Relaxed structures: F-43m CdTe(110) on P42/mnm TiO2(110)

2 cells of CdTe(110) on 3 of TiO2(110), with [001] along [1-10]; the film is strained by −0.6% and −3.9% in the plane and +2.0% along its normal. The learned potential PET-MAD placed the film on the substrate, for up to three pairs of terminations. DFT then relaxed up to 6 Å on each side of the interface, with the rest of the substrate held and the rest of the film rigid, and the same atoms of each slab alone.

The interface (20 Cd, 72 O, 20 Te and 36 Ti atoms), relaxed in r2SCAN+rVV10:
148
Lattice="0 6.4877 0 -8.8722 0 0 0 0 56" pbc="T T F"
O -8.862 6.484 7.07
O -5.905 6.484 7.07
O -2.947 6.484 7.07
Ti -7.375 0.003 8.132
Ti -4.418 0.003 8.132
Ti -1.461 0.003 8.132
O -7.389 2.026 8.198
O -4.431 2.026 8.198
O -1.474 2.026 8.198
O -7.388 4.46 8.204
O -4.43 4.46 8.204
O -1.473 4.46 8.204
Ti -8.869 3.245 8.526
Ti -5.911 3.245 8.526
Ti -2.954 3.245 8.526
O -5.915 0.003 9.609
O -2.957 0.003 9.609
O 0 0.003 9.609
O -5.915 3.242 10.323
O -2.957 3.242 10.323
O 0 3.242 10.323
Ti -8.861 6.487 11.461
Ti -5.903 6.487 11.461
Ti -2.946 6.487 11.461
O -7.394 1.298 11.57
O -4.436 1.298 11.57
O -1.479 1.298 11.57
O -7.394 5.187 11.569
O -4.437 5.187 11.569
O -1.48 5.187 11.569
Ti -7.394 3.243 11.681
Ti -4.437 3.243 11.681
Ti -1.479 3.243 11.681
O -5.915 3.244 12.857
O -2.957 3.244 12.857
O 0 3.244 12.857
O -5.915 0 13.561
O -2.957 0 13.561
O 0 0 13.561
Ti -7.394 0 14.831
Ti -4.436 0 14.831
Ti -1.479 0 14.831
O -7.394 1.974 14.831
O -4.436 1.974 14.831
O -1.479 1.974 14.831
Ti -5.915 3.244 14.831
Ti -2.957 3.244 14.831
Ti 0 3.244 14.831
O -7.394 4.514 14.831
O -4.436 4.514 14.831
O -1.479 4.514 14.831
O -5.915 0 16.101
O -2.957 0 16.101
O 0 0 16.101
O -5.915 3.244 16.805
O -2.957 3.244 16.805
O 0 3.244 16.805
Ti -5.915 0 18.075
Ti -2.957 0 18.075
Ti 0 0 18.075
O -7.394 1.27 18.075
O -4.436 1.27 18.075
O -1.479 1.27 18.075
Ti -7.394 3.244 18.075
Ti -4.436 3.244 18.075
Ti -1.479 3.244 18.075
O -7.394 5.218 18.075
O -4.436 5.218 18.075
O -1.479 5.218 18.075
O -5.915 3.244 19.345
O -2.957 3.244 19.345
O 0 3.244 19.345
O -5.915 0 20.049
O -2.957 0 20.049
O 0 0 20.049
Ti -1.48 0.031 21.203
Ti -7.369 0.056 21.284
Ti -4.463 0.053 21.284
O -7.392 1.961 21.309
O -4.436 1.96 21.31
O -1.478 1.958 21.312
O -7.394 4.533 21.325
O -4.436 4.532 21.325
O -1.479 4.535 21.332
Ti -5.917 3.302 21.364
Ti -2.955 3.266 21.407
Ti -0.007 3.268 21.407
O -8.864 0.013 22.576
O -5.915 0.011 22.614
O -2.966 0.013 22.576
O -8.868 3.225 23.281
O -5.914 3.23 23.273
O -2.96 3.224 23.282
Ti -2.948 6.484 24.384
Ti -0.012 6.484 24.386
Ti -5.916 6.476 24.549
O -1.48 1.257 24.582
O -7.419 5.243 24.636
O -4.412 5.243 24.635
O -1.479 5.236 24.551
O -7.413 1.224 24.692
O -4.417 1.225 24.691
Ti -7.377 3.217 24.669
Ti -4.462 3.217 24.669
Ti -1.483 3.233 24.714
O -5.916 3.238 25.787
O -8.864 3.296 25.84
O -2.967 3.296 25.841
Te -5.91 6.084 27.512
Te -1.47 6.357 27.522
Cd -8.251 4.527 27.752
Cd -3.567 4.531 27.751
Cd -5.908 1.132 29.854
Cd -1.473 1.188 29.959
Te -8.112 2.854 29.961
Te -3.704 2.856 29.959
Cd -8.126 4.432 32.279
Cd -3.69 4.432 32.279
Te -5.908 6.136 32.279
Te -1.472 6.136 32.279
Cd -5.908 1.189 34.633
Cd -1.472 1.189 34.633
Te -8.126 2.892 34.634
Te -3.69 2.892 34.634
Cd -8.126 4.432 36.988
Cd -3.69 4.432 36.988
Te -5.908 6.136 36.988
Te -1.472 6.136 36.988
Cd -5.908 1.189 39.342
Cd -1.472 1.189 39.342
Te -8.126 2.892 39.342
Te -3.69 2.892 39.342
Cd -8.126 4.432 41.697
Cd -3.69 4.432 41.697
Te -5.908 6.136 41.697
Te -1.472 6.136 41.697
Cd -5.908 1.189 44.051
Cd -1.472 1.189 44.051
Te -8.126 2.892 44.051
Te -3.69 2.892 44.051
Te -5.915 6.067 46.334
Te -1.479 6.067 46.334
Cd -8.132 4.342 46.499
Cd -3.695 4.342 46.499
Cd -5.916 1.663 48.128
Cd -1.48 1.663 48.128
Te -8.132 3.052 48.984
Te -3.696 3.052 48.984

The strained slab of F-43m CdTe(110) alone (20 Cd and 20 Te atoms), relaxed in r2SCAN+rVV10:
40
Lattice="0 6.4877 0 -8.8722 0 0 0 0 35.84" pbc="T T F"
Te -5.912 6.309 7.101
Te -1.478 6.31 7.101
Cd -8.132 4.923 7.955
Cd -3.696 4.922 7.958
Cd -5.91 1.112 9.585
Cd -1.472 1.112 9.582
Te -8.126 2.838 9.748
Te -3.693 2.837 9.75
Cd -8.121 4.451 12.034
Cd -3.685 4.451 12.034
Te -5.904 6.154 12.034
Te -1.467 6.154 12.034
Cd -5.903 1.207 14.388
Cd -1.467 1.207 14.388
Te -8.122 2.91 14.389
Te -3.686 2.91 14.389
Cd -8.121 4.451 16.743
Cd -3.685 4.451 16.743
Te -5.904 6.154 16.743
Te -1.467 6.154 16.743
Cd -5.903 1.207 19.097
Cd -1.467 1.207 19.097
Te -8.122 2.91 19.098
Te -3.686 2.91 19.098
Cd -8.121 4.451 21.452
Cd -3.685 4.451 21.452
Te -5.904 6.154 21.452
Te -1.467 6.154 21.452
Cd -5.903 1.207 23.806
Cd -1.467 1.207 23.806
Te -8.122 2.91 23.806
Te -3.686 2.91 23.806
Te -5.91 6.085 26.089
Te -1.474 6.085 26.089
Cd -8.127 4.361 26.254
Cd -3.691 4.361 26.254
Cd -5.912 1.682 27.883
Cd -1.476 1.682 27.883
Te -8.128 3.071 28.739
Te -3.692 3.071 28.739
